Relaxed point defects in Ba7Bi2O12 (R32)

Each is one defect in a periodic cell, named by the atoms that it adds and removes. Nearby atoms may have rearranged, and its site needn't be the most stable one. Unless it was free, the lattice is the bulk crystal's, which may come from another functional.

One O vacancy (Ba21Bi6O35, charge +2), loosely relaxed in r2SCAN+rVV10:
62
Lattice="5.1728 8.9595 0 10.3455 0 0 0 0 -12.674" pbc="T T T"
Ba 10.253 0.005 -12.618
Ba 8.486 3.253 -12.627
Ba 13.617 5.733 -12.609
Ba 8.876 8.945 -12.61
O 11.065 4.305 -12.547
O 8.543 6.156 -12.535
O 11.415 7.429 -12.529
Bi 5.166 2.995 -11.745
O 6.869 8.774 -10.752
O 9.615 1.597 -10.712
O 14.464 7.55 -10.704
Ba 6.927 0.083 -10.55
Ba 1.761 2.914 -10.55
Ba 6.81 5.969 -10.549
O 4.464 1.399 -10.398
O 6.908 3.191 -10.417
O 4.133 4.406 -10.413
Bi 10.336 0.002 -9.364
O 8.554 5.744 -8.561
O 11.034 7.633 -8.612
Ba 5.169 3.02 -8.47
O 11.462 4.529 -8.547
Ba 8.469 8.71 -8.489
Ba 8.903 3.002 -8.449
Ba 13.668 6.198 -8.442
O 8.558 0.212 -8.27
O 1.089 1.447 -8.31
O 5.89 7.301 -8.307
Bi 10.357 5.976 -7.511
Ba 6.712 0.011 -6.473
O 4.23 1.517 -6.493
O 6.954 2.828 -6.503
O 4.458 4.539 -6.452
Ba 1.804 3.03 -6.366
Ba 6.94 5.914 -6.364
O 9.705 4.387 -6.152
O 9.326 7.401 -6.182
O 12.139 6.266 -6.146
Bi 5.242 2.942 -5.17
O 11.005 1.611 -4.433
O 6.111 7.524 -4.412
Ba 3.404 0.214 -4.237
Ba 8.517 2.896 -4.225
Ba 3.731 5.81 -4.19
Ba 10.391 6.016 -4.219
O 6.056 1.252 -4.14
O 3.451 3.083 -4.06
O 6.25 4.43 -4.07
Bi 0.145 0.037 -3.201
O 9.295 4.579 -2.28
O 12.099 5.768 -2.259
O 9.633 7.582 -2.258
O 9.256 1.376 -2.106
Ba 12.046 3.022 -2.084
Ba 6.948 6.002 -2.086
O 14.646 7.481 -2.125
Ba 12.055 8.912 -2.023
O 1.759 0.179 -1.905
Bi 10.34 5.972 -0.927
O 5.852 4.672 -0.152
O 6.274 1.554 -0.136
O 3.373 2.765 -0.136

One O vacancy (Ba21Bi6O35, charge +1, atomic moments summing to 0.8 μB), loosely relaxed in r2SCAN+rVV10:
62
Lattice="5.1728 8.9595 0 10.3455 0 0 0 0 -12.674" pbc="T T T"
Ba 8.469 3.241 -12.658
Ba 3.684 0.002 -12.644
Ba 13.623 5.733 -12.636
O 11.039 4.315 -12.545
O 8.537 6.19 -12.535
O 11.414 7.431 -12.53
Bi 5.155 2.989 -11.738
O 6.881 8.774 -10.752
O 9.616 1.595 -10.714
O 14.466 7.55 -10.708
Ba 6.936 0.085 -10.559
Ba 1.748 2.924 -10.563
Ba 6.811 5.967 -10.562
O 4.454 1.392 -10.393
O 6.901 3.173 -10.405
O 4.131 4.4 -10.398
Bi 10.34 0.001 -9.385
O 11.47 4.539 -8.562
O 8.569 5.746 -8.591
O 11.047 7.635 -8.618
Ba 5.172 3.01 -8.455
Ba 8.462 8.71 -8.488
Ba 8.906 2.993 -8.442
Ba 13.68 6.207 -8.437
O 8.564 0.208 -8.274
O 1.089 1.451 -8.32
O 5.897 7.3 -8.318
Bi 10.36 5.977 -7.52
Ba 6.722 0.006 -6.46
O 4.233 1.518 -6.486
O 6.962 2.814 -6.498
Ba 1.816 3.047 -6.359
O 4.467 4.535 -6.442
Ba 6.946 5.891 -6.361
O 9.696 4.399 -6.164
O 9.339 7.409 -6.212
O 12.142 6.257 -6.144
Bi 5.253 2.929 -5.153
O 11.074 1.728 -4.401
O 6.281 7.472 -4.4
Ba 3.343 0.219 -4.225
Ba 8.538 2.884 -4.186
Ba 10.368 6.038 -4.226
O 6.076 1.244 -4.13
O 6.262 4.411 -4.057
Ba 3.755 5.81 -4.148
O 3.47 3.097 -4.041
Bi 0.005 0.009 -3.328
O 9.286 4.604 -2.285
O 12.074 5.765 -2.27
O 9.636 7.607 -2.253
Ba 11.985 2.988 -2.096
Ba 6.929 6.054 -2.092
O 1.669 0.172 -2
O 9.234 1.451 -1.966
O 4.347 7.358 -1.986
Ba 12.098 8.905 -2.021
Bi 10.33 5.983 -0.93
O 6.235 1.537 -0.136
O 3.358 2.764 -0.132
O 5.857 4.651 -0.143
Ba 15.457 8.958 -0.007

One Bi vacancy (Ba21Bi5O36, charge -5), relaxed in r2SCAN+rVV10:
62
Lattice="5.1728 8.9595 0 10.3455 0 0 0 0 -12.674" pbc="T T T"
O 11.167 4.407 -12.644
O 8.582 6.051 -12.641
O 11.298 7.47 -12.649
Ba 10.343 0.001 -12.197
Bi 5.174 2.992 -11.732
O 9.801 2.085 -10.995
O 13.988 7.442 -10.991
O 7.254 8.403 -10.999
Ba 6.818 0.043 -10.508
Ba 1.807 3.023 -10.505
Ba 6.89 5.897 -10.504
O 4.372 1.475 -10.41
O 6.898 3.049 -10.425
O 4.266 4.451 -10.418
O 11.719 4.802 -8.636
O 8.633 5.356 -8.626
O 10.659 7.744 -8.638
Ba 9.189 2.529 -8.537
Ba 13.909 6.689 -8.534
Ba 7.954 8.714 -8.544
Ba 5.191 2.997 -8.407
O 8.025 0.339 -8.253
O 1.429 1.822 -8.247
O 6.035 6.807 -8.247
Bi 10.341 5.969 -7.628
O 4.182 1.593 -6.346
O 6.876 2.826 -6.334
Ba 1.89 3.264 -6.34
O 4.459 4.546 -6.34
Ba 7.054 5.7 -6.334
Ba 11.742 8.958 -6.337
O 9.759 4.312 -6.192
O 12.078 6.291 -6.196
O 9.204 7.316 -6.195
Bi 5.173 2.99 -5.01
Ba 3.228 0.205 -4.278
O 11.094 1.628 -4.311
Ba 8.552 2.694 -4.277
Ba 10.344 5.974 -4.318
Ba 3.735 6.064 -4.274
O 6.207 7.5 -4.311
O 13.734 8.793 -4.309
O 5.844 1.317 -3.93
O 3.39 3.239 -3.929
O 6.285 4.409 -3.929
Bi 0.001 0.003 -3.155
O 9.388 4.504 -2.39
O 12.095 5.88 -2.394
O 9.55 7.538 -2.391
Ba 11.974 2.958 -2.054
Ba 6.922 6.072 -2.054
Ba 12.143 8.895 -2.056
O 1.733 0.191 -1.892
O 9.321 1.406 -1.89
O 4.474 7.371 -1.89
Bi 10.346 5.974 -1.046
O 6.243 1.557 -0.177
O 3.393 2.773 -0.169
O 5.873 4.639 -0.177
Ba 3.734 0.008 -0.049
Ba 8.48 3.233 -0.045
Ba 13.65 5.728 -0.045

One Bi vacancy (Ba21Bi5O36, charge -4, atomic moments summing to 0.9 μB), loosely relaxed in r2SCAN+rVV10:
62
Lattice="5.1728 8.9595 0 10.3455 0 0 0 0 -12.674" pbc="T T T"
O 11.161 4.402 -12.64
O 8.58 6.057 -12.637
O 11.306 7.467 -12.643
Ba 10.339 0.004 -12.193
Bi 5.175 2.991 -11.728
O 9.778 2.075 -10.964
O 14.007 7.426 -10.965
O 7.253 8.419 -10.976
Ba 6.826 0.044 -10.545
Ba 1.795 3.03 -10.539
Ba 6.891 5.901 -10.547
O 4.376 1.47 -10.403
O 6.904 3.058 -10.42
O 4.261 4.45 -10.406
O 11.704 4.785 -8.636
O 8.609 5.379 -8.619
O 10.7 7.741 -8.634
Ba 8.028 8.751 -8.555
Ba 9.133 2.545 -8.531
Ba 13.892 6.621 -8.55
Ba 5.202 2.988 -8.416
O 8.05 0.304 -8.249
O 1.375 1.808 -8.239
O 6.047 6.87 -8.24
Bi 10.34 5.969 -7.615
O 4.174 1.593 -6.364
O 4.469 4.555 -6.36
O 6.883 2.818 -6.347
Ba 1.893 3.266 -6.316
Ba 7.056 5.695 -6.293
Ba 11.738 8.958 -6.304
O 9.754 4.313 -6.206
O 12.079 6.286 -6.209
O 9.205 7.317 -6.21
Bi 5.173 2.989 -5.021
Ba 3.223 0.21 -4.266
O 11.094 1.629 -4.317
Ba 8.553 2.689 -4.262
Ba 10.346 5.973 -4.308
Ba 3.738 6.066 -4.26
O 6.208 7.498 -4.316
O 13.732 8.793 -4.313
O 3.388 3.249 -3.952
O 5.836 1.313 -3.946
O 6.292 4.406 -3.948
Bi 0.001 0.003 -3.158
O 9.386 4.507 -2.385
O 12.094 5.878 -2.39
O 9.552 7.537 -2.387
Ba 11.976 2.961 -2.061
Ba 6.922 6.071 -2.061
Ba 12.139 8.894 -2.062
O 1.729 0.191 -1.888
O 9.323 1.403 -1.886
O 4.477 7.375 -1.884
Bi 10.347 5.976 -1.043
O 6.239 1.554 -0.17
O 3.393 2.781 -0.161
O 5.88 4.637 -0.167
Ba 3.734 0.011 -0.059
Ba 8.481 3.228 -0.053
Ba 3.307 5.728 -0.055

One interstitial O atom (Ba21Bi6O37, charge -1, atomic moments summing to 0.9 μB), relaxed in r2SCAN+rVV10:
64
Lattice="5.1728 8.9595 0 10.3455 0 0 0 0 -12.674" pbc="T T T"
O 1.137 1.921 -12.658
Ba 8.738 3.16 -12.616
O 11.472 7.555 -12.565
O 8.561 6.335 -12.522
O 11.148 4.557 -12.418
Bi 5.27 3.055 -11.777
O 14.442 7.507 -10.657
O 6.884 8.688 -10.652
Ba 6.934 0.093 -10.557
O 9.529 1.496 -10.604
Ba 6.855 5.975 -10.554
O 4.465 1.429 -10.473
Ba 1.841 2.904 -10.496
O 6.975 3.186 -10.395
O 4.214 4.416 -10.39
Bi 5.156 8.917 -9.339
O 11.405 4.504 -8.554
O 8.55 5.725 -8.571
O 11.04 7.61 -8.588
Ba 5.197 2.962 -8.476
Ba 8.483 8.703 -8.463
Ba 8.897 2.947 -8.415
Ba 13.654 6.186 -8.438
O 1.088 1.412 -8.277
O 5.873 7.253 -8.27
O 8.552 0.147 -8.22
Bi 10.334 5.955 -7.497
O 4.134 1.555 -6.529
O 6.91 2.778 -6.494
O 4.45 4.551 -6.518
Ba 1.755 3.038 -6.336
Ba 6.925 5.864 -6.344
Ba 11.963 8.93 -6.332
O 12.063 6.139 -6.156
O 9.296 7.376 -6.18
O 9.626 4.36 -6.144
Bi 5.159 2.967 -5.175
O 6.195 7.475 -4.459
O 11.023 1.645 -4.403
O 13.687 8.711 -4.4
Ba 3.277 0.212 -4.259
Ba 8.466 2.74 -4.209
Ba 3.702 5.956 -4.232
Ba 10.315 5.977 -4.196
O 5.858 1.31 -4.102
O 3.369 3.167 -4.112
O 6.243 4.408 -4.09
Bi 15.492 8.921 -3.339
O 12.063 5.854 -2.284
O 9.615 7.628 -2.283
Ba 11.928 3.03 -2.166
O 9.351 4.574 -2.199
O 1.708 0.032 -2.08
Ba 6.963 6.048 -2.118
Ba 12.095 8.929 -2.121
O 9.269 1.351 -2.019
O 4.453 7.304 -2.019
Bi 10.354 6.095 -0.896
O 6.38 1.633 -0.156
O 3.525 2.957 -0.248
Ba 3.546 0.177 -0.053
O 5.955 4.755 -0.116
Ba 13.654 5.739 -0.001
Ba 5.112 8.837 -0.005

One interstitial Ba atom (Ba22Bi6O36, charge +2), loosely relaxed in r2SCAN+rVV10:
64
Lattice="5.1728 8.9595 0 10.3455 0 0 0 0 -12.674" pbc="T T T"
O 11.071 4.366 -12.519
O 8.591 6.153 -12.516
O 11.378 7.408 -12.52
Bi 5.172 2.989 -11.755
O 9.636 1.614 -10.706
O 14.476 7.542 -10.709
O 6.923 8.771 -10.708
Ba 7.041 0.247 -10.563
Ba 1.864 2.747 -10.564
Ba 6.615 5.972 -10.567
Ba 10.346 5.976 -10.567
O 4.463 1.38 -10.417
O 6.925 3.178 -10.419
O 4.135 4.411 -10.422
Bi 0.001 0.002 -9.373
O 11.382 4.544 -8.618
O 8.588 5.793 -8.616
O 11.068 7.588 -8.619
Ba 8.88 2.942 -8.374
Ba 5.172 2.991 -8.444
Ba 13.709 6.223 -8.374
Ba 8.452 8.764 -8.377
O 8.557 0.214 -8.294
O 1.084 1.447 -8.297
O 5.885 7.302 -8.299
Bi 10.347 5.976 -7.391
O 4.138 1.58 -6.491
O 6.908 2.797 -6.494
O 4.469 4.59 -6.49
Ba 6.821 0.023 -6.323
Ba 1.783 3.042 -6.322
Ba 6.917 5.902 -6.324
O 9.627 4.376 -6.165
O 12.095 6.15 -6.165
O 9.326 7.403 -6.165
Bi 5.173 2.99 -5.144
O 11.058 1.667 -4.373
O 6.255 7.513 -4.373
O 13.718 8.747 -4.368
Ba 3.308 0.248 -4.227
Ba 8.477 2.74 -4.228
Ba 3.735 5.979 -4.227
Ba 10.345 5.973 -4.227
O 5.89 1.327 -4.082
O 3.378 3.202 -4.078
O 6.261 4.44 -4.084
Bi 10.346 0.004 -3.31
O 9.321 4.545 -2.295
O 12.093 5.806 -2.297
O 9.615 7.574 -2.296
Ba 11.995 2.968 -2.135
Ba 6.918 6.051 -2.134
Ba 12.125 8.906 -2.133
O 1.739 0.198 -1.963
O 9.312 1.411 -1.961
O 4.476 7.363 -1.96
Bi 10.345 5.975 -1.076
O 6.251 1.542 -0.157
O 3.379 2.774 -0.156
O 5.885 4.644 -0.161
Ba 3.705 0.054 -0.081
Ba 8.45 3.185 -0.083
Ba 3.362 5.729 -0.082
Ba 0.002 0.003 -0.01

One interstitial Bi atom (Ba21Bi7O36, charge +5), loosely relaxed in r2SCAN+rVV10:
64
Lattice="5.1728 8.9595 0 10.3455 0 0 0 0 -12.674" pbc="T T T"
O 10.98 4.545 -12.094
O 8.789 6.141 -12.093
O 11.269 7.242 -12.101
Bi 5.169 2.986 -11.766
O 9.619 1.592 -10.725
O 14.501 7.539 -10.726
O 6.912 8.792 -10.727
Ba 7.064 0.288 -10.579
Ba 1.892 2.694 -10.586
Ba 6.553 5.969 -10.587
Bi 10.349 5.985 -10.589
O 4.449 1.397 -10.431
O 6.912 3.155 -10.432
O 4.154 4.409 -10.432
Bi 0.002 0 -9.393
O 11.262 4.714 -9.077
O 8.794 5.807 -9.078
O 10.974 7.406 -9.069
Ba 8.425 8.823 -8.454
Ba 8.838 2.881 -8.447
Ba 5.17 2.987 -8.443
Ba 13.771 6.217 -8.45
O 8.542 0.157 -8.311
O 1.045 1.489 -8.316
O 5.943 7.314 -8.315
Bi 10.35 5.98 -7.49
O 4.121 1.578 -6.486
O 6.913 2.785 -6.49
O 4.471 4.598 -6.487
Ba 6.855 0.043 -6.331
Ba 1.784 2.995 -6.326
O 9.616 4.414 -6.336
Ba 6.871 5.916 -6.325
O 12.068 6.123 -6.331
O 9.356 7.389 -6.331
Bi 5.172 2.99 -5.155
O 11.068 1.676 -4.386
O 6.258 7.495 -4.385
O 13.702 8.75 -4.382
Ba 3.304 0.251 -4.242
Ba 8.469 2.729 -4.24
Ba 3.744 5.98 -4.242
Ba 10.345 5.973 -4.245
O 5.898 1.313 -4.102
O 3.361 3.198 -4.094
O 6.266 4.452 -4.099
Bi 10.344 0.002 -3.328
Ba 12.027 2.94 -2.156
O 9.353 4.561 -2.157
O 12.062 5.824 -2.161
Ba 6.877 6.032 -2.155
O 9.612 7.537 -2.16
Ba 12.132 8.951 -2.16
O 1.748 0.204 -2
O 9.303 1.413 -1.994
O 4.478 7.349 -1.994
Bi 10.344 5.975 -0.998
O 6.212 1.502 -0.174
O 3.362 2.825 -0.173
O 5.936 4.628 -0.176
Ba 0.003 0 -0.045
Ba 3.665 0.102 -0.033
Ba 8.42 3.124 -0.043
Ba 3.424 5.731 -0.035

One interstitial Bi atom (Ba21Bi7O36, charge +3), loosely relaxed in r2SCAN+rVV10:
64
Lattice="5.1728 8.9595 0 10.3455 0 0 0 0 -12.674" pbc="T T T"
O 11.024 4.461 -12.315
O 8.697 6.149 -12.312
O 11.325 7.327 -12.331
Bi 5.173 2.989 -11.755
O 9.625 1.598 -10.708
O 14.495 7.538 -10.711
O 6.916 8.789 -10.709
Ba 7.037 0.238 -10.569
Ba 1.859 2.754 -10.567
Ba 6.625 5.972 -10.565
Bi 10.349 5.982 -10.563
O 4.452 1.394 -10.416
O 6.918 3.162 -10.416
O 4.153 4.413 -10.42
Bi 0.002 0.001 -9.373
O 11.323 4.637 -8.827
O 8.703 5.803 -8.829
O 11.023 7.496 -8.818
Ba 8.864 2.929 -8.422
Ba 5.171 2.992 -8.439
Ba 13.728 6.215 -8.421
Ba 8.449 8.784 -8.426
O 8.548 0.191 -8.296
O 1.067 1.465 -8.297
O 5.907 7.306 -8.297
Bi 10.349 5.977 -7.433
O 4.132 1.578 -6.482
O 6.91 2.795 -6.485
O 4.468 4.593 -6.48
Ba 6.836 0.031 -6.326
Ba 1.78 3.025 -6.326
Ba 6.902 5.909 -6.329
O 9.625 4.391 -6.234
O 12.082 6.142 -6.229
O 9.336 7.394 -6.231
Bi 5.173 2.99 -5.141
O 11.065 1.675 -4.369
O 6.259 7.502 -4.37
O 13.708 8.75 -4.364
Ba 3.306 0.251 -4.226
Ba 8.471 2.734 -4.226
Ba 3.739 5.979 -4.224
Ba 10.342 5.971 -4.229
O 5.897 1.321 -4.082
O 3.367 3.198 -4.08
O 6.262 4.452 -4.085
Bi 10.346 0.003 -3.31
O 9.333 4.552 -2.229
O 12.078 5.81 -2.238
O 9.612 7.556 -2.236
Ba 12.007 2.962 -2.124
Ba 6.908 6.043 -2.127
Ba 12.122 8.918 -2.124
O 1.743 0.201 -1.971
O 9.308 1.411 -1.968
O 4.477 7.358 -1.968
Bi 10.345 5.975 -1.031
O 6.238 1.528 -0.158
O 3.375 2.796 -0.157
O 5.91 4.641 -0.159
Ba 0.002 0.003 -0.014
Ba 3.694 0.063 -0.034
Ba 8.448 3.168 -0.035
Ba 3.376 5.733 -0.037

One interstitial Bi atom (Ba21Bi7O36, charge +4, atomic moments summing to 0.9 μB), loosely relaxed in r2SCAN+rVV10:
64
Lattice="5.1728 8.9595 0 10.3455 0 0 0 0 -12.674" pbc="T T T"
O 11.014 4.503 -12.211
O 8.738 6.14 -12.209
O 11.291 7.292 -12.214
Bi 5.173 2.988 -11.752
O 9.624 1.597 -10.707
O 14.497 7.538 -10.708
O 6.915 8.789 -10.71
Ba 7.056 0.272 -10.568
Ba 1.878 2.721 -10.567
Ba 6.587 5.972 -10.566
Bi 10.346 5.979 -10.571
O 4.451 1.395 -10.419
O 6.915 3.16 -10.418
O 4.154 4.412 -10.419
Bi 0.002 0.002 -9.376
O 11.291 4.669 -8.93
O 8.741 5.814 -8.928
O 11.006 7.45 -8.93
Ba 8.848 2.907 -8.43
Ba 5.17 2.988 -8.436
Ba 13.756 6.212 -8.43
Ba 8.435 8.807 -8.432
O 8.545 0.174 -8.294
O 1.054 1.477 -8.297
O 5.927 7.314 -8.296
Bi 10.348 5.977 -7.451
O 4.13 1.579 -6.476
O 6.911 2.795 -6.48
O 4.47 4.594 -6.475
Ba 6.844 0.042 -6.319
Ba 1.786 3.012 -6.319
O 9.621 4.402 -6.273
Ba 6.891 5.909 -6.321
O 12.077 6.135 -6.273
O 9.351 7.396 -6.271
Bi 5.173 2.99 -5.138
O 11.069 1.676 -4.371
O 6.258 7.498 -4.371
O 13.705 8.754 -4.365
Ba 3.305 0.253 -4.227
Ba 8.471 2.731 -4.227
Ba 3.743 5.981 -4.225
Ba 10.345 5.973 -4.231
O 5.9 1.317 -4.082
O 3.364 3.198 -4.078
O 6.264 4.454 -4.084
Bi 10.346 0.003 -3.313
O 9.344 4.557 -2.187
O 12.071 5.819 -2.192
O 9.613 7.548 -2.191
Ba 12.015 2.95 -2.134
Ba 6.891 6.041 -2.135
Ba 12.13 8.933 -2.133
O 1.744 0.201 -1.977
O 9.309 1.413 -1.973
O 4.476 7.357 -1.973
Bi 10.345 5.976 -1.01
O 6.224 1.516 -0.161
O 3.371 2.815 -0.159
O 5.924 4.635 -0.16
Ba 0.001 0.003 -0.017
Ba 3.676 0.085 -0.026
Ba 8.436 3.143 -0.027
Ba 3.404 5.734 -0.028

One interstitial Bi atom (Ba21Bi7O36, charge +2, atomic moments summing to 0.9 μB), loosely relaxed in r2SCAN+rVV10:
64
Lattice="5.1728 8.9595 0 10.3455 0 0 0 0 -12.674" pbc="T T T"
O 11.027 4.42 -12.363
O 8.65 6.164 -12.372
O 11.354 7.35 -12.37
Bi 5.173 2.988 -11.774
O 9.631 1.6 -10.698
O 14.492 7.543 -10.698
O 6.916 8.783 -10.697
Ba 7.049 0.245 -10.599
Ba 1.86 2.741 -10.599
Ba 6.613 5.98 -10.597
Bi 10.343 5.981 -10.466
O 4.45 1.399 -10.436
O 6.915 3.158 -10.436
O 4.161 4.412 -10.436
Bi 0.002 0.003 -9.361
O 11.382 4.627 -8.939
O 8.654 5.754 -8.921
O 10.998 7.552 -8.926
Ba 5.173 2.988 -8.458
Ba 8.873 2.95 -8.413
Ba 13.705 6.21 -8.414
Ba 8.46 8.766 -8.414
O 8.545 0.196 -8.289
O 1.071 1.467 -8.29
O 5.903 7.305 -8.288
Bi 10.347 5.976 -7.359
O 4.132 1.584 -6.493
O 6.906 2.791 -6.497
O 4.475 4.588 -6.496
Ba 6.831 0.02 -6.319
Ba 1.776 3.039 -6.319
Ba 6.917 5.907 -6.321
O 9.634 4.285 -6.132
O 12.171 6.204 -6.131
O 9.244 7.439 -6.131
Bi 5.173 2.99 -5.154
O 11.082 1.66 -4.359
O 6.236 7.495 -4.359
O 13.713 8.771 -4.353
Ba 3.306 0.252 -4.218
Ba 8.471 2.736 -4.218
Ba 3.744 5.976 -4.216
Ba 10.347 5.973 -4.22
O 5.892 1.322 -4.088
O 3.37 3.203 -4.086
O 6.263 4.446 -4.091
Bi 0.002 0.003 -3.294
O 9.324 4.562 -2.233
O 12.076 5.797 -2.233
O 9.63 7.564 -2.235
Ba 11.996 2.969 -2.126
Ba 6.919 6.049 -2.128
Ba 12.122 8.907 -2.126
O 1.743 0.186 -1.952
O 9.323 1.418 -1.948
O 4.464 7.366 -1.948
Bi 10.344 5.977 -0.999
O 6.238 1.535 -0.185
O 3.381 2.793 -0.184
O 5.9 4.637 -0.185
Ba 0.004 0.002 0
Ba 3.701 0.04 -0.026
Ba 8.464 3.185 -0.03
Ba 3.352 5.736 -0.028

O in place of one Ba atom (Ba20Bi6O37, charge +2), loosely relaxed in r2SCAN+rVV10:
63
Lattice="5.1728 8.9595 0 10.3455 0 0 0 0 -12.674" pbc="T T T"
O 11.064 4.307 -12.558
O 14.567 8.387 -12.637
O 8.583 6.195 -12.526
O 11.468 7.36 -12.509
Bi 5.197 2.971 -11.758
O 4.459 7.643 -11.448
O 9.654 1.602 -10.671
Ba 6.876 5.949 -10.65
O 6.952 8.797 -10.685
Ba 6.921 0.079 -10.642
Ba 1.757 2.895 -10.593
O 4.459 1.401 -10.407
O 6.932 3.135 -10.43
O 4.166 4.447 -10.406
Bi 0.102 0.105 -9.434
O 11.391 4.529 -8.609
O 8.524 5.785 -8.553
O 11.087 7.65 -8.578
O 8.583 0.064 -8.478
Ba 5.184 3.021 -8.462
O 5.772 7.243 -8.521
Ba 8.554 8.741 -8.458
Ba 8.887 3.032 -8.449
Ba 13.623 6.199 -8.447
O 1.137 1.449 -8.26
Bi 10.344 5.991 -7.521
O 4.189 1.582 -6.507
O 6.934 2.822 -6.515
O 4.455 4.603 -6.496
Ba 6.894 5.971 -6.353
Ba 6.896 0.002 -6.332
Ba 1.793 3.097 -6.345
O 9.64 4.425 -6.165
O 12.114 6.168 -6.2
O 9.32 7.416 -6.171
Bi 5.196 2.991 -5.162
O 11.051 1.684 -4.451
Ba 3.734 5.939 -4.254
Ba 3.356 0.25 -4.23
Ba 8.48 2.842 -4.228
Ba 10.386 6.024 -4.222
O 6.086 7.448 -4.17
O 13.732 8.625 -4.182
O 5.93 1.321 -4.116
O 3.406 3.166 -4.075
O 6.26 4.475 -4.115
Bi 10.38 0.153 -3.248
O 9.334 4.59 -2.275
O 12.142 5.832 -2.289
O 9.634 7.579 -2.249
Ba 11.97 2.974 -2.101
O 1.739 0.212 -2.013
O 9.325 1.474 -2.025
Ba 6.964 6.031 -2.031
Ba 12.09 8.923 -2.039
O 4.587 7.636 -1.095
Bi 10.346 5.977 -0.927
O 6.23 1.527 -0.151
O 5.865 4.611 -0.182
O 3.379 2.776 -0.129
Ba 3.504 0.017 -0.031
Ba 8.621 3.006 -0.007
Ba 3.237 5.564 -0.002

O in place of one Ba atom (Ba20Bi6O37, charge -2), loosely relaxed in r2SCAN+rVV10:
63
Lattice="5.1728 8.9595 0 10.3455 0 0 0 0 -12.674" pbc="T T T"
Ba 8.677 8.958 -12.657
Ba 8.595 3.039 -12.567
O 11.053 4.312 -12.484
O 8.567 6.185 -12.509
O 11.404 7.412 -12.505
Bi 5.14 3.013 -11.771
Ba 7.034 0.129 -10.681
O 14.463 7.562 -10.662
O 6.959 8.74 -10.681
O 9.698 1.715 -10.574
Ba 1.776 2.895 -10.586
Ba 6.797 6.003 -10.607
O 4.442 1.415 -10.397
O 6.911 3.159 -10.417
O 4.171 4.448 -10.413
Bi 0.029 0.016 -9.494
O 11.452 4.495 -8.55
O 8.581 5.759 -8.593
O 11.113 7.618 -8.604
Ba 5.188 2.989 -8.476
Ba 13.688 6.237 -8.472
Ba 8.495 8.719 -8.471
Ba 8.909 2.965 -8.416
O 8.59 0.225 -8.305
O 1.146 1.399 -8.274
O 5.887 7.29 -8.329
Bi 10.378 5.971 -7.516
O 4.166 1.564 -6.495
O 6.93 2.782 -6.49
O 4.482 4.569 -6.491
Ba 6.949 5.914 -6.369
Ba 12.057 8.932 -6.351
Ba 1.752 2.987 -6.316
O 9.658 4.357 -6.158
O 12.103 6.156 -6.16
O 9.358 7.371 -6.173
Bi 5.188 2.975 -5.161
O 6.385 7.535 -4.435
O 10.976 1.676 -4.271
O 13.782 8.714 -4.329
Ba 3.37 0.218 -4.208
Ba 8.48 2.692 -4.205
Ba 3.715 5.938 -4.239
Ba 10.359 5.93 -4.196
O 5.938 1.323 -4.095
O 3.393 3.155 -4.068
O 6.276 4.425 -4.095
Bi 5.262 8.848 -3.223
O 9.612 7.517 -2.264
O 9.374 4.471 -2.247
O 12.105 5.801 -2.245
Ba 7.003 6.006 -2.076
O 4.623 7.17 -2.115
Ba 12.099 8.859 -2.056
O 1.8 0.211 -2.012
Ba 11.982 2.964 -2.025
O 9.266 1.297 -1.884
Bi 10.358 5.948 -0.887
O 8.993 0.575 -0.602
O 6.135 1.563 -0.184
O 5.874 4.662 -0.155
O 3.346 2.786 -0.136
Ba 13.841 6.074 -0.029

O in place of one Ba atom (Ba20Bi6O37, charge -4), loosely relaxed in r2SCAN+rVV10:
63
Lattice="5.1728 8.9595 0 10.3455 0 0 0 0 -12.674" pbc="T T T"
Ba 8.976 2.766 -12.654
O 8.529 6.379 -12.514
O 11.485 7.517 -12.546
O 11.119 4.563 -12.419
Bi 5.286 3.021 -11.818
Ba 1.786 2.825 -10.657
O 14.389 7.512 -10.654
Ba 6.954 0.09 -10.61
Ba 6.821 5.941 -10.606
O 4.452 1.394 -10.485
O 6.926 8.593 -10.533
O 9.502 1.551 -10.442
O 6.948 3.143 -10.366
O 4.217 4.416 -10.419
Bi 5.141 8.877 -9.425
O 11.368 4.452 -8.568
O 8.521 5.713 -8.566
O 11.036 7.575 -8.591
Ba 5.119 2.954 -8.521
Ba 13.628 6.16 -8.484
Ba 8.471 8.684 -8.468
Ba 8.862 2.904 -8.39
O 1.093 1.331 -8.25
O 5.795 7.18 -8.276
O 8.544 0.099 -8.201
Bi 10.32 5.916 -7.504
O 4.112 1.531 -6.546
O 6.865 2.753 -6.519
O 4.428 4.531 -6.515
Ba 12.059 2.97 -6.343
Ba 6.879 5.863 -6.35
Ba 11.978 8.891 -6.329
O 12.054 6.106 -6.168
O 9.294 7.324 -6.167
O 9.613 4.331 -6.135
Bi 5.134 2.938 -5.179
O 6.159 7.45 -4.475
O 10.95 1.611 -4.437
O 13.661 8.609 -4.401
Ba 3.261 0.161 -4.292
Ba 8.452 2.719 -4.216
Ba 3.694 5.926 -4.195
Ba 10.34 5.912 -4.162
O 5.861 1.283 -4.114
O 3.345 3.113 -4.112
O 6.216 4.39 -4.094
Bi 15.461 8.895 -3.255
O 12.058 5.863 -2.264
O 9.585 7.582 -2.315
O 1.765 0.053 -2.239
O 9.33 4.548 -2.192
O 9.154 1.341 -2.148
Ba 6.949 6.065 -2.072
Ba 12.079 8.883 -2.074
Ba 11.896 2.955 -2.028
O 4.485 7.264 -2.024
Bi 10.319 6.091 -0.863
O 3.562 2.933 -0.257
O 6.444 1.625 -0.166
O 5.926 4.748 -0.138
Ba 3.075 0.189 -0.023
O 0.999 1.729 -0.004
Ba 13.75 5.904 -0.003
